Relaxed point defects in Al4SbAs3 (P-43m)

Each is one defect in a periodic cell, named by the atoms that it adds and removes. Nearby atoms may have rearranged, and its site needn't be the most stable one. Unless it was free, the lattice is the bulk crystal's, which may come from another functional.

Cl in place of one As atom (Al24As17ClSb6, charge +2), loosely relaxed in r2SCAN+rVV10:
48
Lattice="-5.7898 -5.7898 5.7898 -5.7898 5.7898 5.7898 -5.7898 0 -11.5796" pbc="T T T"
Al -7.559 1.273 -7.06
As -8.639 -2.866 -5.807
Sb -11.552 -0.009 -5.785
Sb -5.714 0.016 -5.816
As -8.739 2.936 -5.765
Sb -11.614 -5.739 -5.739
Al -9.912 -4.365 -4.369
Al -7.226 -1.496 -4.305
Al -10.102 1.5 -4.254
Cl -11.3 -2.905 -2.901
As -8.635 0.009 -2.942
As -2.895 0.003 -2.901
As -11.585 2.907 -2.894
As -5.787 2.884 -2.904
Al -7.228 -4.287 -1.514
Al -4.274 -1.504 -1.51
Al -13.053 1.501 -1.511
Al -7.272 1.503 -1.495
Al -10.051 4.267 -1.529
Al -9.902 -1.433 -1.443
Sb -11.576 -0.049 -0.052
As -8.636 -2.927 -0.005
Sb -5.785 -0.013 -0.012
As -8.683 2.885 -0.015
Al -10.056 -4.265 1.515
Al -13.047 -1.516 1.502
Al -7.284 -1.485 1.496
Al -10.063 1.471 1.468
Al -4.357 1.516 1.515
Al -7.311 4.292 1.491
As -5.816 -2.9 2.888
As -14.422 -0.009 2.908
As -8.686 -0.011 2.888
As -2.952 -0.021 2.864
As -11.542 2.885 2.866
As -5.83 2.904 2.912
Al -7.299 -4.287 4.27
Al -10.103 -1.489 4.262
Al -4.32 -1.548 4.279
Al -7.316 1.489 4.293
Al -4.364 4.302 4.308
As -8.74 -2.934 5.77
Sb -11.575 -0.014 5.796
As -8.686 2.89 5.795
Al -7.581 -1.271 7.07
Al -10.109 1.521 7.278
Al -7.299 4.272 7.293
As -8.745 0.029 8.74

Cl in place of one As atom (Al24As17ClSb6), relaxed in r2SCAN+rVV10:
48
Lattice="-5.7898 -5.7898 5.7898 -5.7898 5.7898 5.7898 -5.7898 0 -11.5796" pbc="T T T"
Al -7.61 1.891 -7.696
Al -10.19 -1.519 -7.172
Sb -5.891 0.289 -6.123
As -8.547 -2.867 -5.886
As -8.836 2.888 -5.776
Sb -11.689 -5.649 -5.617
Sb -11.783 -0.285 -5.478
Al -7.17 -1.363 -4.468
Al -9.712 -4.405 -4.432
Al -10.176 1.434 -4.308
Al -13.41 -1.907 -3.875
As -8.544 0.103 -2.997
Cl -10.546 -2.885 -2.909
As -2.928 -0.004 -2.918
As -11.583 2.912 -2.924
Al -7.202 -4.283 -1.557
Al -13.043 1.467 -1.59
Al -4.299 -1.51 -1.517
Al -7.25 1.586 -1.537
Al -10.108 4.356 -1.547
Al -9.644 -1.368 -1.422
Sb -11.538 -0.114 -0.137
As -8.54 -2.937 0.049
Sb -5.862 -0.022 -0.034
As -8.716 2.929 -0.04
Al -10.092 -4.324 1.4
Al -13.042 -1.618 1.408
Al -10.075 1.457 1.427
Al -4.413 1.464 1.512
Al -7.316 4.249 1.539
Al -7.262 -1.5 1.571
Al -1.602 -1.479 1.587
As -11.513 -2.902 2.831
As -11.554 2.936 2.777
As -14.316 -0.089 2.858
As -8.692 0.013 2.905
As -3.08 -0.037 2.945
As -5.829 -2.912 2.966
As -5.856 2.855 3.01
Al -7.391 -4.266 4.319
Al -10.103 -1.485 4.266
Al -4.446 4.375 4.418
Al -7.303 1.382 4.45
As -8.838 -2.928 5.786
Sb -11.591 -0.02 5.81
As -8.718 2.897 5.823
Al -10.131 1.517 7.326
As -8.822 0.013 8.761

Cl in place of one As atom (Al24As17ClSb6, charge +1, atomic moments summing to 0.3 μB), loosely relaxed in r2SCAN+rVV10:
48
Lattice="-5.7898 -5.7898 5.7898 -5.7898 5.7898 5.7898 -5.7898 0 -11.5796" pbc="T T T"
Al -7.591 1.572 -7.368
Sb -5.806 0.169 -5.984
As -8.574 -2.865 -5.845
As -8.806 2.927 -5.751
Sb -11.65 -5.682 -5.665
Sb -11.682 -0.154 -5.623
Al -9.779 -4.384 -4.398
Al -7.185 -1.42 -4.391
Al -10.14 1.462 -4.274
As -8.571 0.065 -2.972
Cl -10.83 -2.885 -2.912
As -2.909 -0.004 -2.913
As -11.578 2.911 -2.907
Al -7.199 -4.284 -1.533
Al -4.284 -1.506 -1.516
Al -13.032 1.489 -1.544
Al -7.254 1.556 -1.52
Al -10.073 4.319 -1.542
Al -9.74 -1.403 -1.439
Sb -11.54 -0.089 -0.102
As -8.571 -2.932 0.024
Sb -5.827 -0.018 -0.03
As -8.697 2.914 -0.032
Al -10.063 1.466 1.442
Al -10.065 -4.294 1.454
Al -13.03 -1.565 1.453
Al -7.268 -1.492 1.537
Al -1.551 -1.499 1.546
Al -4.39 1.485 1.514
Al -7.307 4.267 1.516
As -11.543 2.913 2.815
As -11.533 -2.901 2.854
As -5.824 -2.908 2.929
As -14.347 -0.051 2.885
As -3.042 -0.054 2.896
As -8.685 0.005 2.892
As -5.836 2.881 2.968
Al -7.343 -4.282 4.291
Al -10.097 -1.48 4.258
Al -4.366 -1.547 4.356
Al -7.305 1.436 4.37
Al -4.409 4.349 4.371
As -8.805 -2.947 5.766
Sb -11.572 -0.02 5.807
As -8.694 2.899 5.806
Al -10.115 1.53 7.298
Al -7.607 -1.581 7.388
As -8.795 0.045 8.769

Cl in place of one As atom (Al24As17ClSb6, charge +2), loosely relaxed in HSE06:
48
Lattice="-5.7898 -5.7898 5.7898 -5.7898 5.7898 5.7898 -5.7898 0 -11.5796" pbc="T T T"
Al -7.571 1.256 -7.046
As -8.638 -2.867 -5.807
Sb -11.547 -0.003 -5.795
Sb -5.712 0.009 -5.807
As -8.739 2.937 -5.764
Sb -11.618 -5.741 -5.741
Al -9.909 -4.367 -4.367
Al -7.227 -1.501 -4.301
Al -10.1 1.502 -4.251
Cl -11.288 -2.903 -2.905
As -8.633 0.01 -2.941
As -2.897 0.003 -2.897
As -11.583 2.905 -2.893
As -5.782 2.884 -2.899
Al -7.23 -4.287 -1.512
Al -4.278 -1.505 -1.513
Al -13.053 1.503 -1.512
Al -7.274 1.507 -1.496
Al -10.049 4.266 -1.53
Al -9.899 -1.434 -1.442
As -8.634 -2.924 -0.001
Sb -11.578 -0.047 -0.048
Sb -5.785 -0.011 -0.014
As -8.682 2.888 -0.015
Al -10.053 -4.264 1.518
Al -13.044 -1.521 1.505
Al -7.284 -1.483 1.5
Al -10.063 1.475 1.467
Al -4.364 1.518 1.52
Al -7.312 4.295 1.492
As -5.81 -2.899 2.884
As -14.419 -0.012 2.908
As -8.688 -0.007 2.886
As -2.953 -0.023 2.859
As -11.545 2.881 2.867
As -5.837 2.907 2.915
Al -7.296 -4.285 4.265
Al -4.316 -1.55 4.276
Al -10.098 -1.488 4.262
Al -7.32 1.492 4.292
Al -4.366 4.3 4.307
As -8.743 -2.944 5.768
Sb -11.572 -0.014 5.795
As -8.688 2.896 5.793
Al -7.599 -1.256 7.05
Al -10.104 1.522 7.276
Al -7.297 4.268 7.295
As -8.747 0.029 8.743

Cl in place of one As atom (Al24As17ClSb6, charge +1, atomic moments summing to 0.3 μB), relaxed in HSE06:
48
Lattice="-5.7898 -5.7898 5.7898 -5.7898 5.7898 5.7898 -5.7898 0 -11.5796" pbc="T T T"
Al -7.593 1.557 -7.353
Sb -5.815 0.155 -5.974
As -8.574 -2.867 -5.849
Sb -11.644 -5.69 -5.672
As -8.803 2.926 -5.748
Sb -11.68 -0.149 -5.634
Al -9.782 -4.382 -4.396
Al -7.189 -1.427 -4.383
Al -10.144 1.463 -4.275
As -8.573 0.069 -2.972
Cl -10.834 -2.883 -2.912
As -2.911 -0.002 -2.911
As -11.577 2.915 -2.906
Al -7.206 -4.282 -1.535
Al -4.288 -1.504 -1.515
Al -13.028 1.489 -1.545
Al -7.254 1.554 -1.518
Al -10.074 4.318 -1.537
Al -9.74 -1.403 -1.44
Sb -11.54 -0.088 -0.102
As -8.572 -2.931 0.029
Sb -5.821 -0.011 -0.022
As -8.694 2.913 -0.029
Al -10.064 1.465 1.441
Al -10.07 -4.296 1.452
Al -13.025 -1.565 1.454
Al -7.267 -1.489 1.538
Al -1.547 -1.501 1.541
Al -4.382 1.491 1.519
Al -7.307 4.273 1.514
As -11.54 2.909 2.818
As -11.533 -2.903 2.857
As -5.824 -2.908 2.929
As -14.349 -0.055 2.883
As -3.035 -0.055 2.893
As -8.684 0.008 2.894
As -5.841 2.881 2.964
Al -7.339 -4.285 4.292
Al -10.098 -1.478 4.258
Al -4.364 -1.547 4.353
Al -7.306 1.439 4.371
Al -4.405 4.34 4.365
As -8.802 -2.947 5.761
Sb -11.573 -0.013 5.805
As -8.698 2.901 5.803
Al -10.114 1.53 7.3
Al -7.613 -1.564 7.371
As -8.794 0.046 8.771

Cl in place of one As atom (Al24As17ClSb6), relaxed in HSE06:
48
Lattice="-5.7898 -5.7898 5.7898 -5.7898 5.7898 5.7898 -5.7898 0 -11.5796" pbc="T T T"
Al -7.602 1.89 -7.694
Al -10.194 -1.513 -7.167
Sb -5.904 0.285 -6.12
As -8.547 -2.867 -5.888
As -8.831 2.877 -5.777
Sb -11.687 -5.663 -5.633
Sb -11.794 -0.282 -5.484
Al -7.17 -1.362 -4.467
Al -9.717 -4.409 -4.438
Al -10.186 1.429 -4.314
Al -13.401 -1.904 -3.876
As -8.549 0.106 -3.001
Cl -10.541 -2.886 -2.908
As -2.928 -0.003 -2.915
As -11.584 2.912 -2.923
Al -7.208 -4.282 -1.554
Al -13.04 1.465 -1.588
Al -4.301 -1.512 -1.517
Al -7.252 1.584 -1.539
Al -10.117 4.36 -1.541
Al -9.648 -1.363 -1.42
Sb -11.538 -0.106 -0.126
Sb -5.861 -0.019 -0.032
As -8.715 2.93 -0.043
As -8.549 -2.937 0.052
Al -10.101 -4.331 1.398
Al -13.044 -1.615 1.406
Al -10.072 1.462 1.43
Al -4.405 1.465 1.515
Al -7.317 4.25 1.538
Al -7.262 -1.502 1.572
Al -1.6 -1.477 1.587
As -11.517 -2.901 2.828
As -11.558 2.934 2.779
As -14.321 -0.09 2.86
As -8.691 0.012 2.906
As -5.826 -2.91 2.969
As -3.073 -0.034 2.953
As -5.853 2.856 3.009
Al -7.39 -4.263 4.321
Al -10.104 -1.486 4.266
Al -7.299 1.38 4.448
Al -4.429 4.366 4.411
As -8.833 -2.92 5.791
Sb -11.592 -0.019 5.811
As -8.711 2.899 5.82
Al -10.128 1.52 7.324
As -8.813 0.014 8.753
